Relaxed structures: P63mc MoN(11-20) on P63/mmc Mg(0001)

2 cells of MoN(11-20) on 13 of Mg(0001), with [0001] along [7-5-20]; the film is strained by +0.5% and −1.2% in the plane and +0.5% along its normal. The learned potential PET-MAD placed the film on the substrate, for up to three pairs of terminations. DFT then relaxed up to 6 Å on each side of the interface, with the rest of the substrate held and the rest of the film rigid, and the same atoms of each slab alone.

The interface (65 Mg, 80 Mo and 80 N atoms), relaxed in r2SCAN+rVV10:
225
Lattice="-3.1418 10.8834 0 -7.8544 -8.1625 0 0 0 40.32" pbc="T T F"
Mg -7.854 -4.534 7.447
Mg -4.713 -4.534 7.447
Mg -9.425 -1.814 7.447
Mg -6.283 -1.814 7.447
Mg -3.142 -1.814 7.447
Mg -7.854 0.907 7.447
Mg -4.713 0.907 7.447
Mg -1.571 0.907 7.447
Mg -9.425 3.628 7.447
Mg -6.283 3.628 7.447
Mg -3.142 3.628 7.447
Mg -4.713 6.349 7.447
Mg -3.142 9.07 7.447
Mg -7.853 -6.35 10.064
Mg -6.282 -3.629 10.064
Mg -7.853 -0.908 10.064
Mg -4.711 -0.908 10.064
Mg -1.57 -0.908 10.064
Mg -9.424 1.813 10.064
Mg -6.282 1.813 10.064
Mg -3.14 1.813 10.064
Mg -7.853 4.534 10.064
Mg -4.711 4.534 10.064
Mg -1.57 4.534 10.064
Mg -6.282 7.254 10.064
Mg -3.14 7.254 10.064
Mg -7.854 -4.535 12.661
Mg -4.713 -4.535 12.661
Mg -9.425 -1.814 12.661
Mg -6.284 -1.814 12.661
Mg -3.142 -1.814 12.661
Mg -7.854 0.907 12.661
Mg -4.713 0.907 12.661
Mg -1.571 0.907 12.661
Mg -9.425 3.628 12.661
Mg -6.284 3.628 12.661
Mg -3.142 3.628 12.661
Mg -4.713 6.349 12.661
Mg -3.142 9.069 12.661
Mg -1.587 -1.015 15.146
Mg -7.921 -0.822 15.133
Mg -3.119 1.711 15.085
Mg -6.309 -3.576 15.185
Mg -9.533 1.894 15.234
Mg -4.709 4.486 15.206
Mg -6.208 1.823 15.33
Mg -7.847 4.517 15.318
Mg -6.3 7.228 15.341
Mg -3.136 7.234 15.271
Mg -7.879 -6.266 15.357
Mg -4.656 -0.903 15.375
Mg -1.527 4.598 15.368
Mg -3.105 3.242 17.525
Mg -6.571 -1.601 17.569
Mg -1.677 0.538 17.599
Mg -7.965 1.111 17.608
Mg -4.95 -4.388 17.782
Mg -4.698 6.085 17.765
Mg -9.516 3.671 17.94
Mg -3.267 8.864 17.923
Mg -7.986 -4.615 18.338
Mg -9.538 -1.924 18.3
Mg -6.151 3.737 18.331
Mg -3.492 -2.049 18.362
Mg -4.83 0.823 18.483
N -5.257 5.22 19.819
N -4.411 -3.561 19.863
N -3.625 -0.221 19.939
N -8.288 -1.8 19.991
N -6.018 1.817 19.963
N -1.365 3.379 20.049
N -9.807 3.672 20.045
Mo -7.288 0.026 20.118
Mo -3.419 4.226 20.098
N -2.959 8.781 20.069
Mo -5.671 -5.394 20.184
Mo -6.259 -2.607 20.166
Mo -1.626 -1.161 20.181
Mo -2.394 1.561 20.179
Mo -7.954 2.774 20.232
Mo -3.985 6.978 20.232
Mo -9.5 -0.561 21.247
Mo -5.588 3.533 21.237
Mo -7.94 -5.977 21.25
Mo -4.034 -1.905 21.264
N -6.756 -4.194 21.441
N -5.98 -0.972 21.441
N -3.652 2.677 21.448
N -7.525 4.436 21.446
N -2.824 5.753 21.43
Mo -6.37 6.26 21.398
N -5.24 8.123 21.448
Mo -8.71 -3.267 21.516
N -1.255 0.395 21.49
Mo -4.779 0.818 21.5
N -8.335 1.189 21.5
Mo -10.295 2.174 21.525
N -4.419 -3.422 22.825
Mo -6.434 -2.594 22.8
N -3.609 -0.399 22.843
Mo -2.532 1.468 22.809
N -5.995 2.021 22.839
Mo -7.992 2.841 22.83
N -5.183 5.036 22.817
Mo -4.088 6.901 22.831
N -8.374 -1.61 22.858
N -1.227 3.209 22.851
N -9.921 3.829 22.859
N -2.815 8.648 22.858
Mo -5.536 -5.287 22.968
Mo -1.624 -1.226 22.958
Mo -7.113 0.146 22.968
Mo -3.185 4.215 22.95
Mo -6.4 6.241 24.137
Mo -8.78 -3.284 24.177
Mo -4.843 0.795 24.179
Mo -10.351 2.156 24.181
N -6.749 -4.066 24.314
N -5.938 -1.091 24.317
N -1.282 0.468 24.317
N -8.324 1.367 24.331
N -3.567 2.553 24.324
N -7.515 4.372 24.32
N -2.856 5.9 24.309
N -5.13 7.991 24.323
Mo -7.833 -5.958 24.395
Mo -3.927 -1.889 24.383
Mo -9.417 -0.524 24.394
Mo -5.516 3.552 24.389
Mo -5.586 -5.322 25.605
Mo -1.653 -1.208 25.595
Mo -7.157 0.119 25.605
Mo -3.224 4.234 25.595
N -4.355 -3.56 25.749
N -8.307 -1.755 25.745
N -3.63 -0.276 25.729
N -5.926 1.881 25.749
N -9.878 3.686 25.745
N -5.2 5.166 25.729
N -1.249 3.36 25.75
N -2.82 8.802 25.75
Mo -6.311 -2.585 25.877
Mo -2.416 1.522 25.88
Mo -7.882 2.856 25.877
Mo -3.987 6.963 25.88
Mo -8.022 -6.065 27.091
Mo -4.112 -1.904 27.097
Mo -9.593 -0.624 27.091
Mo -5.683 3.538 27.097
N -6.694 -4.297 27.192
N -6.005 -0.864 27.17
N -1.234 0.236 27.173
N -8.265 1.144 27.192
N -3.622 2.772 27.191
N -7.576 4.578 27.17
N -2.805 5.678 27.173
N -5.193 8.213 27.191
Mo -8.612 -3.291 27.283
Mo -4.664 0.881 27.266
Mo -10.183 2.151 27.283
Mo -6.235 6.322 27.266
Mo -6.37 -2.579 28.51
Mo -2.441 1.479 28.519
Mo -7.941 2.863 28.51
Mo -4.012 6.921 28.519
N -4.372 -3.446 28.627
N -8.341 -1.633 28.609
N -3.592 -0.383 28.613
N -5.942 1.995 28.627
N -1.205 3.257 28.635
N -9.912 3.809 28.609
N -5.162 5.059 28.613
N -2.776 8.699 28.635
Mo -5.542 -5.289 28.787
Mo -1.601 -1.228 28.789
Mo -7.113 0.153 28.787
Mo -3.172 4.214 28.789
Mo -8.762 -3.268 29.998
Mo -4.828 0.784 30.003
Mo -10.333 2.174 29.998
Mo -6.399 6.226 30.003
Mo -7.819 -5.944 30.068
N -6.73 -4.056 30.096
Mo -3.891 -1.895 30.069
N -5.926 -1.112 30.083
Mo -9.39 -0.502 30.068
N -1.278 0.473 30.084
N -8.301 1.386 30.096
N -3.527 2.536 30.101
Mo -5.462 3.547 30.069
N -7.497 4.329 30.083
N -2.849 5.915 30.084
N -5.098 7.978 30.101
Mo -5.543 -5.303 31.437
Mo -1.614 -1.224 31.44
Mo -7.114 0.139 31.437
Mo -3.185 4.218 31.44
N -4.393 -3.478 31.493
N -8.252 -1.713 31.485
N -3.565 -0.269 31.482
N -5.964 1.964 31.493
N -1.236 3.283 31.494
N -9.823 3.728 31.485
N -5.136 5.173 31.482
N -2.807 8.724 31.494
Mo -6.327 -2.583 31.813
Mo -2.401 1.498 31.808
Mo -7.898 2.858 31.813
Mo -3.972 6.939 31.808
Mo -7.86 -5.971 32.696
Mo -8.71 -3.27 32.719
Mo -3.942 -1.887 32.695
Mo -9.431 -0.529 32.696
Mo -4.772 0.822 32.714
Mo -10.281 2.172 32.719
Mo -5.512 3.555 32.695
Mo -6.343 6.264 32.714
N -6.825 -4.233 32.918
N -5.82 -0.926 32.909
N -1.086 0.373 32.915
N -8.396 1.209 32.918
N -3.699 2.629 32.916
N -7.391 4.515 32.909
N -2.657 5.814 32.915
N -5.27 8.071 32.916

The strained slab of P63mc MoN(11-20) alone (80 Mo and 80 N atoms), relaxed in r2SCAN+rVV10:
160
Lattice="-3.1418 10.8834 0 -7.8544 -8.1625 0 0 0 25.92" pbc="T T F"
N -4.497 -3.614 6.609
N -8.223 -1.756 6.555
N -3.488 -0.375 6.59
N -6.068 1.827 6.609
N -1.323 3.203 6.553
N -9.794 3.685 6.555
N -5.059 5.067 6.59
N -2.893 8.645 6.553
Mo -5.74 -5.441 6.677
Mo -6.256 -2.622 6.718
Mo -1.409 -1.28 6.716
Mo -7.311 0 6.677
Mo -2.51 1.338 6.748
Mo -7.827 2.819 6.718
Mo -2.981 4.162 6.716
Mo -4.081 6.779 6.748
Mo -4.071 -1.951 7.735
Mo -5.642 3.491 7.735
Mo -7.881 -5.997 7.758
Mo -9.452 -0.556 7.758
N -5.98 -0.917 7.902
Mo -4.743 0.797 7.912
N -3.676 2.703 7.892
N -7.551 4.525 7.902
Mo -6.314 6.239 7.912
N -5.247 8.145 7.892
N -6.782 -4.175 7.957
Mo -8.732 -3.3 8.017
N -1.235 0.403 7.96
N -8.353 1.267 7.957
Mo -10.303 2.142 8.017
N -2.806 5.845 7.96
Mo -6.283 -2.573 9.265
N -3.605 -0.438 9.337
Mo -2.544 1.431 9.305
Mo -7.854 2.869 9.265
N -5.176 5.004 9.337
Mo -4.115 6.873 9.305
N -4.392 -3.455 9.368
N -8.316 -1.688 9.377
Mo -1.589 -1.249 9.411
N -5.963 1.987 9.368
N -1.219 3.17 9.365
N -9.887 3.754 9.377
Mo -3.16 4.192 9.411
N -2.79 8.612 9.365
Mo -5.579 -5.331 9.457
Mo -7.15 0.11 9.457
Mo -8.829 -3.312 10.717
Mo -4.816 0.802 10.677
Mo -10.4 2.13 10.717
Mo -6.387 6.244 10.677
N -6.76 -4.044 10.794
N -5.942 -1.071 10.812
N -1.296 0.476 10.785
N -8.331 1.398 10.794
N -3.565 2.558 10.814
N -7.513 4.371 10.812
N -2.867 5.917 10.785
N -5.135 8 10.814
Mo -7.802 -5.957 10.871
Mo -3.965 -1.897 10.91
Mo -9.373 -0.515 10.871
Mo -5.536 3.544 10.91
Mo -5.575 -5.329 12.101
Mo -1.642 -1.215 12.09
Mo -7.146 0.113 12.101
Mo -3.213 4.227 12.09
N -4.344 -3.567 12.244
N -8.296 -1.762 12.241
N -3.619 -0.283 12.225
N -5.915 1.875 12.244
N -1.238 3.353 12.246
N -9.867 3.68 12.241
N -5.189 5.159 12.225
N -2.809 8.795 12.246
Mo -6.3 -2.592 12.373
Mo -2.405 1.515 12.375
Mo -7.871 2.849 12.373
Mo -3.976 6.956 12.375
Mo -8.011 -6.072 13.587
Mo -4.101 -1.911 13.593
Mo -9.582 -0.63 13.587
Mo -5.672 3.531 13.593
N -6.683 -4.304 13.688
N -5.994 -0.871 13.666
N -1.223 0.229 13.669
N -8.254 1.138 13.688
N -3.611 2.765 13.686
N -7.565 4.571 13.666
N -2.794 5.671 13.669
N -5.181 8.207 13.686
Mo -8.601 -3.298 13.779
Mo -4.653 0.874 13.762
Mo -10.172 2.144 13.779
Mo -6.224 6.315 13.762
Mo -6.359 -2.586 15.006
Mo -2.43 1.472 15.014
Mo -7.93 2.856 15.006
Mo -4.001 6.914 15.014
N -4.361 -3.453 15.122
N -8.33 -1.64 15.104
N -3.58 -0.389 15.108
N -5.931 1.989 15.122
N -1.194 3.25 15.131
N -9.901 3.802 15.104
N -5.151 5.052 15.108
N -2.765 8.692 15.131
Mo -5.531 -5.295 15.282
Mo -1.59 -1.235 15.285
Mo -7.102 0.146 15.282
Mo -3.161 4.207 15.285
Mo -8.752 -3.274 16.494
Mo -4.817 0.777 16.499
Mo -10.322 2.167 16.494
Mo -6.388 6.219 16.499
Mo -7.808 -5.951 16.563
N -6.719 -4.062 16.591
Mo -3.88 -1.902 16.564
N -5.915 -1.119 16.578
Mo -9.379 -0.509 16.563
N -1.267 0.466 16.58
N -8.29 1.379 16.591
N -3.516 2.53 16.596
Mo -5.451 3.54 16.564
N -7.486 4.323 16.578
N -2.838 5.908 16.58
N -5.087 7.971 16.596
Mo -5.532 -5.31 17.932
Mo -1.603 -1.23 17.936
Mo -7.103 0.132 17.932
Mo -3.174 4.211 17.936
N -4.382 -3.484 17.989
N -8.241 -1.72 17.98
N -3.554 -0.275 17.977
N -5.953 1.957 17.989
N -1.226 3.276 17.99
N -9.812 3.721 17.98
N -5.125 5.166 17.977
N -2.796 8.717 17.99
Mo -6.316 -2.59 18.308
Mo -2.39 1.491 18.304
Mo -7.886 2.851 18.308
Mo -3.961 6.933 18.304
Mo -7.849 -5.978 19.191
Mo -8.699 -3.277 19.214
Mo -3.931 -1.893 19.191
Mo -9.42 -0.536 19.191
Mo -4.761 0.815 19.209
Mo -10.27 2.165 19.214
Mo -5.501 3.548 19.191
Mo -6.332 6.257 19.209
N -6.814 -4.239 19.413
N -5.809 -0.933 19.404
N -1.075 0.366 19.41
N -8.385 1.202 19.413
N -3.688 2.622 19.411
N -7.38 4.508 19.404
N -2.646 5.808 19.41
N -5.259 8.064 19.411

The strained slab of P63mc MoN(11-20) alone (80 Mo and 80 N atoms), relaxed in r2SCAN+rVV10:
160
Lattice="-3.1418 10.8834 0 -7.8544 -8.1625 0 0 0 25.92" pbc="T T F"
N -6.669 -5.718 6.532
N -4.544 -2.168 6.542
N -8.239 -0.277 6.533
N -3.524 1.077 6.525
N -6.115 3.273 6.542
N -1.399 4.65 6.527
N -5.095 6.518 6.525
N -2.969 10.092 6.527
Mo -5.609 -4.014 6.742
Mo -6.339 -1.272 6.719
Mo -1.781 0.182 6.745
Mo -7.18 1.428 6.741
Mo -2.383 2.959 6.729
Mo -7.911 4.17 6.719
Mo -3.352 5.623 6.745
Mo -3.954 8.4 6.729
Mo -7.144 -7.347 7.618
Mo -3.249 -3.289 7.623
Mo -8.715 -1.905 7.618
Mo -4.819 2.152 7.623
N -6.83 -2.809 7.932
N -2.096 -1.528 7.921
N -5.947 0.372 7.936
N -1.218 1.688 7.928
N -8.4 2.632 7.932
N -3.667 3.913 7.921
N -7.518 5.813 7.936
N -2.789 7.13 7.928
Mo -7.961 -4.638 8.01
Mo -4.024 -0.559 8.004
Mo -9.531 0.804 8.01
Mo -5.595 4.883 8.004
N -6.759 -5.873 9.335
Mo -5.668 -3.983 9.332
N -9.157 -3.379 9.335
N -4.381 -2.245 9.339
N -8.33 -0.431 9.335
Mo -1.773 0.106 9.334
N -3.675 1.145 9.326
Mo -7.239 1.459 9.332
N -10.728 2.062 9.335
N -5.952 3.197 9.339
Mo -3.344 5.548 9.334
N -5.246 6.587 9.326
Mo -6.317 -1.213 9.4
Mo -2.355 2.881 9.383
Mo -7.888 4.228 9.4
Mo -3.925 8.322 9.383
Mo -7.962 -4.645 10.648
Mo -4.016 -0.551 10.638
Mo -9.533 0.797 10.648
Mo -5.587 4.891 10.638
N -6.724 -2.862 10.81
N -2.033 -1.427 10.801
N -6.007 0.393 10.792
N -1.271 1.65 10.792
N -8.295 2.58 10.81
N -3.604 4.015 10.801
N -7.578 5.835 10.792
N -2.842 7.091 10.792
Mo -7.128 -7.35 10.903
Mo -3.225 -3.27 10.905
Mo -8.699 -1.909 10.903
Mo -4.796 2.172 10.905
Mo -2.534 2.775 12.147
Mo -4.105 8.216 12.147
N -6.802 -5.628 12.226
N -9.061 -3.62 12.248
N -4.418 -1.993 12.247
Mo -6.479 -1.227 12.153
N -8.372 -0.186 12.226
N -3.601 0.913 12.229
N -10.632 1.822 12.248
N -5.989 3.449 12.247
Mo -8.05 4.215 12.153
N -5.172 6.355 12.229
Mo -5.46 -3.884 12.322
Mo -1.554 0.107 12.339
Mo -7.031 1.558 12.322
Mo -3.125 5.549 12.339
Mo -7.162 -7.333 13.532
Mo -3.24 -3.284 13.543
Mo -8.733 -1.891 13.532
Mo -4.811 2.157 13.543
N -6.758 -2.765 13.688
N -2.01 -1.523 13.686
N -5.962 0.282 13.683
N -1.284 1.762 13.667
N -8.329 2.677 13.688
N -3.58 3.919 13.686
N -7.532 5.724 13.683
N -2.855 7.203 13.667
Mo -7.925 -4.603 13.817
Mo -3.966 -0.548 13.815
Mo -9.496 0.838 13.817
Mo -5.537 4.894 13.815
Mo -5.651 -3.995 15.036
Mo -1.739 0.126 15.039
Mo -7.221 1.446 15.036
Mo -3.31 5.567 15.039
N -6.736 -5.857 15.097
N -9.115 -3.386 15.125
N -4.348 -2.224 15.127
N -8.307 -0.416 15.097
N -3.646 1.134 15.095
N -10.686 2.056 15.125
N -5.919 3.217 15.127
N -5.217 6.575 15.095
Mo -2.358 2.894 15.248
Mo -3.929 8.336 15.248
Mo -6.292 -1.233 15.263
Mo -7.863 4.209 15.263
Mo -7.937 -4.649 16.466
Mo -4.013 -0.532 16.462
Mo -9.508 0.792 16.466
Mo -5.584 4.91 16.462
Mo -3.142 -3.233 16.58
N -6.68 -2.881 16.599
Mo -8.62 -1.896 16.579
N -2.012 -1.374 16.59
N -5.992 0.444 16.576
N -1.223 1.623 16.575
Mo -4.713 2.209 16.58
N -8.25 2.56 16.599
Mo -10.191 3.546 16.579
N -3.583 4.068 16.59
N -7.562 5.886 16.576
N -2.794 7.064 16.575
Mo -6.346 -1.229 17.95
Mo -2.416 2.861 17.941
Mo -7.917 4.213 17.95
Mo -3.987 8.302 17.941
N -6.717 -5.702 17.97
N -9.107 -3.487 17.988
N -4.388 -2.138 17.988
N -8.287 -0.261 17.97
N -3.547 1.007 17.97
N -10.678 1.955 17.988
N -5.959 3.303 17.988
N -5.118 6.449 17.97
Mo -5.542 -3.943 18.285
Mo -1.619 0.146 18.293
Mo -7.113 1.498 18.285
Mo -3.19 5.588 18.293
Mo -7.072 -7.332 19.186
Mo -7.923 -4.629 19.216
Mo -3.151 -3.245 19.183
Mo -8.643 -1.891 19.186
Mo -3.997 -0.542 19.219
Mo -9.494 0.812 19.216
Mo -4.722 2.196 19.183
Mo -5.568 4.9 19.219
N -6.84 -2.828 19.413
N -2.119 -1.499 19.412
N -5.802 0.378 19.406
N -1.109 1.787 19.399
N -8.411 2.613 19.413
N -3.69 3.942 19.412
N -7.373 5.82 19.406
N -2.68 7.228 19.399

The interface (65 Mg, 80 Mo and 80 N atoms), relaxed in r2SCAN+rVV10:
225
Lattice="-3.1418 10.8834 0 -7.8544 -8.1625 0 0 0 40.32" pbc="T T F"
Mg -7.854 -4.534 6.964
Mg -4.713 -4.534 6.964
Mg -9.425 -1.814 6.964
Mg -6.283 -1.814 6.964
Mg -3.142 -1.814 6.964
Mg -7.854 0.907 6.964
Mg -4.713 0.907 6.964
Mg -1.571 0.907 6.964
Mg -9.425 3.628 6.964
Mg -6.283 3.628 6.964
Mg -3.142 3.628 6.964
Mg -4.713 6.349 6.964
Mg -3.142 9.07 6.964
Mg -7.853 -6.35 9.581
Mg -6.282 -3.629 9.581
Mg -7.853 -0.908 9.581
Mg -4.711 -0.908 9.581
Mg -1.57 -0.908 9.581
Mg -9.424 1.813 9.581
Mg -6.282 1.813 9.581
Mg -3.14 1.813 9.581
Mg -7.853 4.534 9.581
Mg -4.711 4.534 9.581
Mg -1.57 4.534 9.581
Mg -6.282 7.254 9.581
Mg -3.14 7.254 9.581
Mg -7.854 -4.535 12.178
Mg -4.713 -4.535 12.178
Mg -9.425 -1.814 12.178
Mg -6.284 -1.814 12.178
Mg -3.142 -1.814 12.178
Mg -7.854 0.907 12.178
Mg -4.713 0.907 12.178
Mg -1.571 0.907 12.178
Mg -9.425 3.628 12.178
Mg -6.284 3.628 12.178
Mg -3.142 3.628 12.178
Mg -4.713 6.349 12.178
Mg -3.142 9.069 12.178
Mg -6.282 1.749 14.54
Mg -4.695 4.565 14.457
Mg -3.126 7.313 14.553
Mg -7.888 -0.973 14.731
Mg -9.471 1.866 14.702
Mg -7.935 4.52 14.824
Mg -1.62 4.581 14.843
Mg -6.374 7.233 14.789
Mg -3.242 1.815 14.902
Mg -1.657 -0.894 14.961
Mg -4.792 -0.957 15.092
Mg -8.001 -6.303 15.197
Mg -6.42 -3.623 15.873
Mg -5.698 3.421 16.814
Mg -4.325 6.126 16.844
Mg -7.528 0.943 17.018
Mg -2.89 8.811 17.169
Mg -2.965 -2.215 17.631
Mg -9.476 3.37 17.619
Mg -2.681 3.435 17.558
Mg -7.411 5.854 17.582
Mg -8.716 -2.092 17.766
Mg -4.796 0.685 17.914
Mg -1.951 0.623 18.803
Mg -7.515 -5.035 19.078
Mg -5.603 -2.647 19.063
N -6.639 0.714 19.105
N -2.656 4.843 19.132
Mo -8.828 0.626 19.311
Mo -7.03 2.857 19.302
Mo -4.814 4.649 19.264
Mo -3.182 6.976 19.319
N -3.118 9.057 19.275
N -6.96 4.939 19.352
N -5.889 -4.329 20.537
Mo -7.254 -0.861 20.509
Mo -3.236 3.157 20.46
N -9.37 -0.907 20.596
N -8.595 2.256 20.599
N -5.369 3.149 20.589
Mo -8.599 4.356 20.552
N -4.705 6.32 20.583
Mo -4.712 8.471 20.571
N -5.127 -1.13 20.672
N -1.888 -0.274 20.679
Mo -10.746 2.451 20.725
N -1.074 3.015 20.652
Mo -6.838 6.538 20.716
Mo -9.158 -3.026 20.775
Mo -5.203 1.012 20.779
Mo -5.322 -2.761 21.942
Mo -1.381 1.333 21.936
Mo -6.964 2.777 21.924
Mo -3.059 6.848 21.937
N -7.084 -6.821 22.011
N -3.177 -2.748 22.02
N -7.501 -2.502 21.999
N -3.556 1.577 21.985
N -2.895 4.646 22.047
Mo -7.413 -4.678 22.121
Mo -3.493 -0.61 22.077
N -6.807 0.607 22.072
Mo -8.937 0.753 22.129
Mo -5.021 4.84 22.114
N -7.227 4.896 22.07
N -3.296 8.966 22.067
Mo -9.069 -3.092 23.394
Mo -5.128 0.988 23.389
Mo -10.715 2.432 23.359
Mo -6.767 6.488 23.381
N -5.772 -4.185 23.473
N -5.096 -1.179 23.46
N -9.436 -0.941 23.464
Mo -7.268 -0.907 23.527
N -1.853 -0.095 23.464
N -8.504 2.372 23.474
N -1.159 2.908 23.465
N -5.498 3.145 23.462
Mo -3.331 3.169 23.537
N -4.577 6.454 23.476
Mo -8.796 4.503 23.569
Mo -4.878 8.587 23.567
Mo -3.453 -0.643 24.749
Mo -7.374 -4.728 24.76
Mo -8.914 0.708 24.775
Mo -4.986 4.793 24.769
N -7.231 -6.913 24.906
N -3.304 -2.831 24.906
N -7.642 -2.585 24.909
N -6.752 0.658 24.89
N -3.715 1.496 24.909
N -2.825 4.74 24.89
N -7.162 4.985 24.911
N -3.235 9.066 24.911
Mo -5.457 -2.635 25.038
Mo -1.53 1.446 25.038
Mo -6.987 2.814 25.04
Mo -3.06 6.896 25.04
Mo -7.084 -1.007 26.258
N -4.924 -0.969 26.331
N -8.632 2.228 26.334
Mo -3.157 3.074 26.258
N -0.997 3.112 26.331
Mo -8.708 4.372 26.252
N -4.705 6.31 26.334
Mo -4.781 8.454 26.252
N -5.917 -4.328 26.353
Mo -9.225 -2.882 26.427
N -9.265 -0.723 26.351
N -1.989 -0.247 26.353
Mo -5.297 1.199 26.427
Mo -10.819 2.47 26.444
N -5.338 3.358 26.351
Mo -6.892 6.551 26.444
Mo -5.4 -2.646 27.637
Mo -1.473 1.436 27.637
Mo -6.982 2.764 27.648
Mo -3.054 6.846 27.648
N -7.145 -6.824 27.771
N -3.217 -2.743 27.771
N -7.555 -2.497 27.793
N -6.838 0.57 27.788
N -3.627 1.584 27.793
N -2.911 4.651 27.788
N -7.249 4.897 27.791
N -3.322 8.978 27.791
Mo -7.38 -4.668 27.922
Mo -3.453 -0.587 27.922
Mo -8.991 0.766 27.92
Mo -5.064 4.847 27.92
N -5.763 -4.12 29.23
Mo -9.08 -3.072 29.176
N -5.1 -1.167 29.214
N -9.428 -0.899 29.231
N -1.836 -0.039 29.23
Mo -5.153 1.01 29.176
Mo -10.671 2.423 29.158
N -8.493 2.42 29.216
N -1.173 2.914 29.214
N -5.501 3.183 29.231
Mo -6.744 6.504 29.158
N -4.565 6.501 29.216
Mo -7.255 -0.933 29.278
Mo -3.328 3.148 29.278
Mo -8.868 4.593 29.268
Mo -4.941 8.674 29.268
Mo -7.399 -4.692 30.563
Mo -3.471 -0.611 30.563
N -6.791 0.685 30.613
Mo -8.968 0.756 30.586
Mo -5.041 4.837 30.586
N -2.864 4.766 30.613
N -7.197 4.95 30.615
N -3.269 9.031 30.615
N -7.248 -6.84 30.734
N -3.321 -2.759 30.734
N -7.617 -2.559 30.743
N -3.69 1.522 30.743
Mo -7.003 2.806 30.7
Mo -3.076 6.888 30.7
Mo -5.478 -2.608 30.943
Mo -1.551 1.473 30.943
Mo -7.175 -0.864 31.941
Mo -3.247 3.217 31.941
N -5.792 -4.287 31.975
Mo -9.321 -2.988 32.046
N -5.069 -0.948 31.982
N -1.865 -0.206 31.975
Mo -5.394 1.094 32.046
Mo -10.776 2.345 32.003
N -1.141 3.133 31.982
Mo -8.68 4.521 31.967
Mo -6.849 6.426 32.003
Mo -4.753 8.602 31.967
N -9.3 -0.853 32.135
N -8.629 2.392 32.071
N -5.373 3.229 32.135
N -4.702 6.473 32.071
Mo -9.029 0.811 33.28
Mo -7.03 2.8 33.267
Mo -5.101 4.893 33.28
Mo -3.103 6.881 33.267
N -6.943 0.708 33.399
N -3.015 4.79 33.399
N -7.155 4.879 33.427
N -3.228 8.96 33.427
